Relaxed structures from a DFT study of atomic H adsorbed on AlN(0001), with three F for every four top Al atoms

They can include metastable forms and reference structures, such as a clean host or a free molecule. Learned potentials proposed many of the starting structures, and made any amorphous part.

A slab (Al48F9H10N48, net moment 1 μB), relaxed in r2SCAN+rVV10 with the first 57 atoms held:
115
Lattice="10.7517 0 0 -5.3759 9.3113 0 0 0 28" pbc="T T F"
H 1.787 0.009 5
H -0.885 1.552 5
H 1.787 3.095 5
H 7.163 3.113 5
H 4.49 4.655 5
H 1.787 6.216 5
H 7.163 6.198 5
H -0.885 7.759 5
H 1.787 9.302 5
N 7.169 0.002 6.022
N 4.48 1.552 6.022
N 9.854 1.552 6.023
N 1.793 3.105 6.023
N 7.169 3.102 6.022
N -0.896 4.656 6.022
N 4.478 4.656 6.023
N -3.583 6.209 6.022
N 1.793 6.206 6.023
N -0.898 7.759 6.023
N 4.48 7.759 6.022
N -3.583 9.309 6.023
Al 3.621 0.064 6.586
Al 0.896 1.552 6.617
Al 6.199 1.552 6.586
Al 3.621 3.04 6.586
Al -1.755 3.167 6.586
Al 0.823 4.655 6.586
Al 6.272 4.656 6.617
Al -1.755 6.144 6.586
Al 3.621 6.271 6.586
Al 0.896 7.759 6.617
Al 6.199 7.759 6.586
Al 3.621 9.248 6.586
N 3.584 0 8.481
N 8.96 0 8.481
N 0.896 1.552 8.481
N 6.272 1.552 8.481
N -1.792 3.104 8.481
N 3.584 3.104 8.481
N 0.896 4.656 8.481
N 6.272 4.656 8.481
N -1.792 6.207 8.481
N 3.584 6.207 8.481
N -4.48 7.759 8.481
N 0.896 7.759 8.481
Al 1.792 0 9.069
Al 7.168 0 9.069
Al -0.896 1.552 9.069
Al 4.48 1.552 9.069
Al 1.792 3.104 9.069
Al 7.168 3.104 9.069
Al -0.896 4.656 9.069
Al 4.48 4.656 9.069
Al -3.584 6.207 9.069
Al 1.792 6.207 9.069
Al -0.896 7.759 9.069
Al 4.48 7.759 9.069
N 4.508 1.563 10.947
N 1.8 3.085 10.908
N -0.911 4.64 10.933
N 4.452 4.661 10.939
N -3.59 6.233 10.922
N -0.871 7.769 10.937
N -3.581 9.302 10.941
N 9.838 1.555 10.967
N 7.176 3.103 10.959
N 1.789 6.202 10.97
N 4.478 7.756 11.005
N 1.794 9.306 11.007
Al 3.6 0.018 11.528
Al 0.894 1.548 11.498
Al 3.576 3.09 11.544
Al 0.886 4.618 11.505
Al 6.26 4.672 11.478
Al -1.789 6.216 11.486
Al 8.966 0.005 11.648
Al 6.287 1.568 11.639
Al 8.955 3.108 11.637
Al 3.57 6.198 11.631
Al 0.9 7.743 11.631
Al -4.473 7.77 11.615
N 0.85 4.502 13.332
N 6.226 4.736 13.288
N -1.79 6.231 13.329
N 3.632 0.036 13.37
N 3.556 3.068 13.41
N -4.433 7.759 13.539
N 8.983 0.005 13.557
N 6.301 1.608 13.576
N -1.807 3.155 13.565
N 3.544 6.153 13.579
N 0.872 7.681 13.56
Al 4.517 4.557 14.018
Al -0.882 4.753 14
Al -3.521 6.131 13.978
Al -0.982 7.751 14.016
Al 4.472 1.569 14.095
Al 1.685 5.994 14.142
Al 4.492 7.733 14.135
Al 1.857 3.159 14.171
Al 7.077 3.3 14.17
Al 1.779 9.294 14.167
Al 9.756 1.574 14.347
Al -3.392 9.185 14.266
N 0.988 1.509 14.788
F 5.413 3.655 15.336
F 7.717 4.948 15.301
F -0.09 5.737 15.324
F -2.381 7.974 15.347
F 2.291 4.49 15.381
F 3.89 1.384 15.672
H 0.977 1.53 15.821
F 4.662 7.655 15.798
F 1.54 9.12 15.808
F 9.075 1.766 15.874

A slab (Al48F9H10N48, net moment 1 μB), relaxed in r2SCAN+rVV10 with the first 57 atoms held:
115
Lattice="10.7517 0 0 -5.3759 9.3113 0 0 0 28" pbc="T T F"
H 1.787 0.009 5
H -0.885 1.552 5
H 1.787 3.095 5
H 7.163 3.113 5
H 4.49 4.655 5
H 1.787 6.216 5
H 7.163 6.198 5
H -0.885 7.759 5
H 1.787 9.302 5
N 7.169 0.002 6.022
N 4.48 1.552 6.022
N 9.854 1.552 6.023
N 1.793 3.105 6.023
N 7.169 3.102 6.022
N -0.896 4.656 6.022
N 4.478 4.656 6.023
N -3.583 6.209 6.022
N 1.793 6.206 6.023
N -0.898 7.759 6.023
N 4.48 7.759 6.022
N -3.583 9.309 6.023
Al 3.621 0.064 6.586
Al 0.896 1.552 6.617
Al 6.199 1.552 6.586
Al 3.621 3.04 6.586
Al -1.755 3.167 6.586
Al 0.823 4.655 6.586
Al 6.272 4.656 6.617
Al -1.755 6.144 6.586
Al 3.621 6.271 6.586
Al 0.896 7.759 6.617
Al 6.199 7.759 6.586
Al 3.621 9.248 6.586
N 3.584 0 8.481
N 8.96 0 8.481
N 0.896 1.552 8.481
N 6.272 1.552 8.481
N -1.792 3.104 8.481
N 3.584 3.104 8.481
N 0.896 4.656 8.481
N 6.272 4.656 8.481
N -1.792 6.207 8.481
N 3.584 6.207 8.481
N -4.48 7.759 8.481
N 0.896 7.759 8.481
Al 1.792 0 9.069
Al 7.168 0 9.069
Al -0.896 1.552 9.069
Al 4.48 1.552 9.069
Al 1.792 3.104 9.069
Al 7.168 3.104 9.069
Al -0.896 4.656 9.069
Al 4.48 4.656 9.069
Al -3.584 6.207 9.069
Al 1.792 6.207 9.069
Al -0.896 7.759 9.069
Al 4.48 7.759 9.069
N 4.49 1.534 10.914
N 1.782 3.11 10.943
N 4.482 4.669 10.93
N -0.87 7.737 10.932
N 1.782 0.023 10.962
N 9.847 1.56 10.986
N 7.144 3.112 10.974
N -0.904 4.633 10.977
N -3.586 6.233 10.96
N 1.799 6.195 10.98
N 4.488 7.757 10.992
N 1.805 9.303 10.965
Al 3.596 3.098 11.466
Al -1.785 6.204 11.534
Al -1.773 9.291 11.481
Al 6.259 1.531 11.552
Al 0.89 1.583 11.585
Al 8.922 3.097 11.604
Al 0.892 4.646 11.589
Al 6.251 4.689 11.55
Al 3.596 6.194 11.61
Al -4.472 7.789 11.596
Al 0.913 7.751 11.58
Al 3.591 9.307 11.61
N 3.626 3.056 13.283
N -1.74 9.253 13.323
N 6.209 1.514 13.445
N 6.23 4.755 13.424
N -1.782 6.196 13.406
N 0.908 1.628 13.491
N 8.83 3.102 13.546
N 0.866 4.621 13.522
N 3.614 6.161 13.521
N 0.917 7.749 13.471
N -4.411 7.851 13.543
N 3.603 9.307 13.513
Al 1.916 0.137 13.976
Al 4.385 1.52 13.963
Al 6.946 3.126 14
Al -0.943 4.644 14.017
Al -3.559 6.244 13.989
Al -0.882 7.741 14.011
Al 7.167 0 14.094
Al -0.906 1.571 14.119
Al 1.938 3.15 14.073
Al 4.428 4.521 14.129
Al 1.805 6.197 14.12
Al 4.504 7.746 14.128
F 2.922 1.36 15.23
F 5.512 3.313 15.288
F 2.865 4.157 15.343
F 7.07 0.208 15.743
F -3.284 5.931 15.732
F -1.176 7.842 15.656
F -0.702 1.749 15.765
F -1.264 4.862 15.771
F 4.659 7.555 15.778
H -2.233 5.455 15.896

A slab (Al48F9H10N48, net moment 1 μB), relaxed in r2SCAN+rVV10 with the first 57 atoms held:
115
Lattice="10.7517 0 0 -5.3759 9.3113 0 0 0 28" pbc="T T F"
H 1.787 0.009 5
H -0.885 1.552 5
H 1.787 3.095 5
H 7.163 3.113 5
H 4.49 4.655 5
H 1.787 6.216 5
H 7.163 6.198 5
H -0.885 7.759 5
H 1.787 9.302 5
N 7.169 0.002 6.022
N 4.48 1.552 6.022
N 9.854 1.552 6.023
N 1.793 3.105 6.023
N 7.169 3.102 6.022
N -0.896 4.656 6.022
N 4.478 4.656 6.023
N -3.583 6.209 6.022
N 1.793 6.206 6.023
N -0.898 7.759 6.023
N 4.48 7.759 6.022
N -3.583 9.309 6.023
Al 3.621 0.064 6.586
Al 0.896 1.552 6.617
Al 6.199 1.552 6.586
Al 3.621 3.04 6.586
Al -1.755 3.167 6.586
Al 0.823 4.655 6.586
Al 6.272 4.656 6.617
Al -1.755 6.144 6.586
Al 3.621 6.271 6.586
Al 0.896 7.759 6.617
Al 6.199 7.759 6.586
Al 3.621 9.248 6.586
N 3.584 0 8.481
N 8.96 0 8.481
N 0.896 1.552 8.481
N 6.272 1.552 8.481
N -1.792 3.104 8.481
N 3.584 3.104 8.481
N 0.896 4.656 8.481
N 6.272 4.656 8.481
N -1.792 6.207 8.481
N 3.584 6.207 8.481
N -4.48 7.759 8.481
N 0.896 7.759 8.481
Al 1.792 0 9.069
Al 7.168 0 9.069
Al -0.896 1.552 9.069
Al 4.48 1.552 9.069
Al 1.792 3.104 9.069
Al 7.168 3.104 9.069
Al -0.896 4.656 9.069
Al 4.48 4.656 9.069
Al -3.584 6.207 9.069
Al 1.792 6.207 9.069
Al -0.896 7.759 9.069
Al 4.48 7.759 9.069
N 1.796 3.097 10.943
N -0.927 4.635 10.94
N 4.488 4.654 10.941
N -3.579 6.239 10.931
N 1.789 0.026 10.967
N 4.483 1.543 10.951
N -0.896 1.556 10.99
N 7.151 3.097 10.963
N 1.802 6.205 10.963
N -0.867 7.758 10.96
N 4.474 7.76 10.967
N 1.791 9.296 10.988
Al 3.593 3.096 11.535
Al 0.871 4.644 11.49
Al 6.283 4.686 11.5
Al -1.785 6.209 11.517
Al 6.259 1.535 11.587
Al 0.897 1.576 11.609
Al 8.928 3.094 11.602
Al 3.603 6.195 11.573
Al 0.915 7.737 11.614
Al -4.484 7.786 11.554
Al -1.786 9.306 11.559
Al 3.586 9.309 11.608
N 0.817 4.629 13.328
N 6.312 4.761 13.35
N 3.607 3.095 13.41
N -1.783 6.213 13.381
N -4.478 7.805 13.444
N -1.77 9.275 13.442
N 6.238 1.528 13.492
N 0.917 1.638 13.54
N 8.85 3.104 13.532
N 3.63 6.141 13.48
N 3.591 9.299 13.505
N 0.938 7.661 13.57
Al -3.553 6.272 13.941
Al 1.844 3.234 14.011
Al 7.003 3.15 14.014
Al 4.574 4.566 14.034
Al -0.93 4.654 14.01
Al 1.844 6.019 14.01
Al -0.892 7.725 14.009
Al 1.807 0.041 14.09
Al 4.435 1.534 14.106
Al 9.832 1.568 14.142
Al 4.493 7.739 14.092
Al 1.801 9.292 14.129
F 5.613 3.567 15.303
F 2.327 4.591 15.278
F 3.931 1.491 15.701
F -0.726 4.831 15.659
F -3.246 6.336 15.686
F 4.542 7.449 15.733
F 7.019 0.012 15.781
F -0.893 1.631 15.797
F -1.285 7.544 15.758
H -2.194 6.926 15.879

A slab (Al48F9H10N48, net moment 1 μB), relaxed in r2SCAN+rVV10 with the first 57 atoms held:
115
Lattice="10.7517 0 0 -5.3759 9.3113 0 0 0 28" pbc="T T F"
H 1.787 0.009 5
H -0.885 1.552 5
H 1.787 3.095 5
H 7.163 3.113 5
H 4.49 4.655 5
H 1.787 6.216 5
H 7.163 6.198 5
H -0.885 7.759 5
H 1.787 9.302 5
N 7.169 0.002 6.022
N 4.48 1.552 6.022
N 9.854 1.552 6.023
N 1.793 3.105 6.023
N 7.169 3.102 6.022
N -0.896 4.656 6.022
N 4.478 4.656 6.023
N -3.583 6.209 6.022
N 1.793 6.206 6.023
N -0.898 7.759 6.023
N 4.48 7.759 6.022
N -3.583 9.309 6.023
Al 3.621 0.064 6.586
Al 0.896 1.552 6.617
Al 6.199 1.552 6.586
Al 3.621 3.04 6.586
Al -1.755 3.167 6.586
Al 0.823 4.655 6.586
Al 6.272 4.656 6.617
Al -1.755 6.144 6.586
Al 3.621 6.271 6.586
Al 0.896 7.759 6.617
Al 6.199 7.759 6.586
Al 3.621 9.248 6.586
N 3.584 0 8.481
N 8.96 0 8.481
N 0.896 1.552 8.481
N 6.272 1.552 8.481
N -1.792 3.104 8.481
N 3.584 3.104 8.481
N 0.896 4.656 8.481
N 6.272 4.656 8.481
N -1.792 6.207 8.481
N 3.584 6.207 8.481
N -4.48 7.759 8.481
N 0.896 7.759 8.481
Al 1.792 0 9.069
Al 7.168 0 9.069
Al -0.896 1.552 9.069
Al 4.48 1.552 9.069
Al 1.792 3.104 9.069
Al 7.168 3.104 9.069
Al -0.896 4.656 9.069
Al 4.48 4.656 9.069
Al -3.584 6.207 9.069
Al 1.792 6.207 9.069
Al -0.896 7.759 9.069
Al 4.48 7.759 9.069
N 4.495 1.543 10.946
N 1.799 3.071 10.931
N 4.468 4.663 10.947
N -3.577 6.234 10.931
N -0.876 7.764 10.948
N 1.779 0.006 10.966
N -0.903 1.569 11
N 7.172 3.11 10.958
N -0.914 4.649 10.953
N 1.795 6.208 10.963
N 4.463 7.743 10.994
N 1.8 9.305 10.967
Al 3.592 3.09 11.525
Al 0.898 4.627 11.477
Al 6.273 4.684 11.484
Al -1.788 6.222 11.535
Al -1.789 9.309 11.539
Al 8.963 0.001 11.613
Al 6.283 1.549 11.56
Al 0.891 1.554 11.601
Al 8.944 3.122 11.628
Al 3.569 6.186 11.63
Al 0.905 7.759 11.58
Al 6.261 7.762 11.579
N 0.897 4.562 13.302
N 6.274 4.744 13.31
N 3.614 3.072 13.395
N -1.776 6.243 13.413
N -1.789 9.295 13.419
N 8.971 0.003 13.506
N 0.905 1.556 13.52
N 6.295 1.562 13.454
N 0.905 7.745 13.487
N 6.261 7.762 13.475
N 8.903 3.192 13.616
N 3.528 6.118 13.616
Al 4.489 1.536 14.046
Al 1.843 3.118 14.022
Al 7.016 3.194 14.027
Al 4.561 4.543 14.026
Al -0.814 4.763 14.007
Al 1.645 6.1 14.043
Al -3.566 6.211 14.004
Al -0.889 7.763 14.044
Al -3.578 9.303 14.017
Al 7.179 0.005 14.098
Al 4.464 7.738 14.141
Al -0.91 1.576 14.152
F 5.577 3.517 15.29
F 0.182 5.799 15.278
F 2.076 3.663 15.602
F 7.335 5.873 15.639
F 7.028 0.005 15.753
F -0.831 1.693 15.805
F 4.531 7.65 15.796
F -1.3 7.965 15.772
F -3.284 9.096 15.759
H -2.28 8.534 15.913
